Relaxed crystal structures

Sc30C40Cl (C2), no spin, relaxed in r2SCAN:
{"group": "C2", "cell": {"a": 10.671, "b": 10.795, "c": 15.244, "beta": 90.72}, "sites": [["Sc", "4c", 0.0469, 0, 0.2547], ["Sc", "4c", 0.0523, 0.5111, 0.1093], ["Sc", "4c", 0.0537, 0.7069, 0.7457], ["Sc", "4c", 0.0559, 0.511, 0.3957], ["Sc", "4c", 0.0577, 0.1968, 0.5991], ["Sc", "4c", 0.0823, 0.215, 0.8698], ["Sc", "4c", 0.145, 0.3048, 0.2531], ["Sc", "4c", 0.1474, 0.7942, 0.1085], ["Sc", "4c", 0.1539, 0.4107, 0.7383], ["Sc", "4c", 0.1548, 0.7959, 0.3959], ["Sc", "4c", 0.1559, 0.9148, 0.8866], ["Sc", "4c", 0.1574, 0.9108, 0.6036], ["Sc", "4c", 0.2338, 0.1078, 0.0591], ["Sc", "4c", 0.2428, 0.6036, 0.2571], ["Sc", "4c", 0.2497, 0.6046, 0.5645], ["C", "2a", 0, 0.6941, 0], ["C", "2a", 0, 0.9621, 0], ["C", "2b", 0, 0.0026, 0.5], ["C", "2b", 0, 0.7036, 0.5], ["C", "4c", 0.04, 0.5072, 0.2539], ["C", "4c", 0.0442, 0.9719, 0.0818], ["C", "4c", 0.045, 0.2042, 0.735], ["C", "4c", 0.0483, 0.7079, 0.5813], ["C", "4c", 0.049, 0.9983, 0.4199], ["C", "4c", 0.0547, 0.701, 0.9218], ["C", "4c", 0.1455, 0.3065, 0.4215], ["C", "4c", 0.147, 0.4038, 0.5823], ["C", "4c", 0.1498, 0.8086, 0.254], ["C", "4c", 0.1504, 0.9, 0.7437], ["C", "4c", 0.1511, 0.3569, 0.5014], ["C", "4c", 0.1556, 0.4052, 0.9295], ["C", "4c", 0.1569, 0.3256, 0.0957], ["C", "4c", 0.1629, 0.3649, 0.0125], ["C", "4c", 0.2442, 0.1033, 0.2051], ["C", "4c", 0.246, 0.6079, 0.1024], ["C", "4c", 0.2467, 0.1065, 0.2895], ["C", "4c", 0.2478, 0.6034, 0.4107], ["Cl", "2a", 0, 0.1884, 0]]}

Sc30C40O (Pm), no spin, relaxed in r2SCAN:
{"group": "Pm", "cell": {"a": 7.494, "b": 14.97, "c": 7.597, "beta": 90.68}, "sites": [["Sc", "1a", 0, 0, 0], ["Sc", "1a", 0.1871, 0, 0.429], ["Sc", "1a", 0.3841, 0, 0.8414], ["Sc", "1a", 0.5846, 0, 0.2153], ["Sc", "1a", 0.7755, 0, 0.668], ["Sc", "1b", 0.0933, 0.5, 0.1339], ["Sc", "1b", 0.2838, 0.5, 0.7305], ["Sc", "1b", 0.4871, 0.5, 0.3369], ["Sc", "1b", 0.6878, 0.5, 0.9309], ["Sc", "1b", 0.8902, 0.5, 0.5275], ["Sc", "2c", 0.0864, 0.1448, 0.7138], ["Sc", "2c", 0.1888, 0.3142, 0.4299], ["Sc", "2c", 0.2858, 0.144, 0.1425], ["Sc", "2c", 0.4, 0.3569, 0.0308], ["Sc", "2c", 0.4712, 0.1413, 0.5311], ["Sc", "2c", 0.5876, 0.3564, 0.6451], ["Sc", "2c", 0.6854, 0.1867, 0.9313], ["Sc", "2c", 0.7881, 0.3573, 0.2179], ["Sc", "2c", 0.8989, 0.1466, 0.3331], ["Sc", "2c", 0.9754, 0.3562, 0.8333], ["C", "1a", 0.0851, 0, 0.7228], ["C", "1a", 0.2974, 0, 0.1274], ["C", "1a", 0.8483, 0, 0.4085], ["C", "1a", 0.9155, 0, 0.2537], ["C", "1b", 0.3858, 0.5, 0.0387], ["C", "1b", 0.5822, 0.5, 0.6287], ["C", "1b", 0.7952, 0.5, 0.2358], ["C", "1b", 0.9909, 0.5, 0.8235], ["C", "2c", 0.0397, 0.252, 0.0813], ["C", "2c", 0.0906, 0.3348, 0.1251], ["C", "2c", 0.1881, 0.1536, 0.4308], ["C", "2c", 0.1896, 0.4568, 0.4328], ["C", "2c", 0.2857, 0.3316, 0.7403], ["C", "2c", 0.338, 0.2486, 0.7795], ["C", "2c", 0.3781, 0.1645, 0.8279], ["C", "2c", 0.4969, 0.3305, 0.3331], ["C", "2c", 0.5377, 0.2474, 0.2838], ["C", "2c", 0.5869, 0.1634, 0.2441], ["C", "2c", 0.6815, 0.0437, 0.9396], ["C", "2c", 0.6875, 0.3428, 0.9318], ["C", "2c", 0.7764, 0.1675, 0.6298], ["C", "2c", 0.8336, 0.2483, 0.5822], ["C", "2c", 0.8812, 0.3294, 0.5264], ["C", "2c", 0.9969, 0.1708, 0.0216], ["O", "1a", 0.4794, 0, 0.5496]]}

Sc3C4 (P4/mnc), relaxed in revTPSS:
{"group": "P4/mnc", "cell": {"a": 7.484, "c": 14.997}, "sites": [["Sc", "2a", 0, 0, 0], ["Sc", "4e", 0, 0, 0.3117], ["Sc", "8h", 0.1986, 0.4028, 0], ["Sc", "16i", 0.1003, 0.7125, 0.1445], ["C", "4e", 0, 0, 0.1574], ["C", "4e", 0, 0, 0.4571], ["C", "8g", 0.3493, 0.8493, 0.25], ["C", "8h", 0.1066, 0.697, 0], ["C", "16i", 0.0966, 0.307, 0.333]]}
